Relaxed surfaces of BaSrO2 (Fd-3m)

Miller indices refer to the conventional cell with roughly a = 10.7 Å. A slab's termination, or an adsorbate's site, needn't be the most stable one. Unless it was free, the lattice is the bulk crystal's, which may come from another functional.

A (100) slab (8 Ba, 16 O and 8 Sr atoms), relaxed in r2SCAN+rVV10:
32
Lattice="7.5368 0 0 0 7.5368 0 0 0 23.9065" pbc="T T F"
Ba 5.653 1.908 7.877
Ba 5.653 5.629 7.877
O 0.074 0 8.063
O 3.694 0 8.063
Sr 1.884 1.913 8.07
O 0.074 3.768 8.112
O 3.694 3.768 8.112
Sr 1.884 5.624 8.07
O 1.884 1.985 10.523
O 1.884 5.551 10.523
Ba 3.788 0 10.636
Ba 7.518 0 10.636
O 5.653 1.98 10.56
Sr 3.788 3.768 10.6
Sr 7.518 3.768 10.6
O 5.653 5.556 10.56
Ba 1.884 1.903 13.271
Sr 5.653 1.903 13.306
O 3.865 3.768 13.346
O 7.441 3.768 13.346
Ba 1.884 5.633 13.271
Sr 5.653 5.633 13.306
O 3.87 0 13.383
O 7.436 0 13.383
Sr 3.798 0 15.836
Sr 7.508 0 15.836
O 1.884 1.81 15.844
O 5.653 1.81 15.794
O 1.884 5.727 15.844
O 5.653 5.727 15.794
Ba 3.792 3.768 16.029
Ba 7.513 3.768 16.029
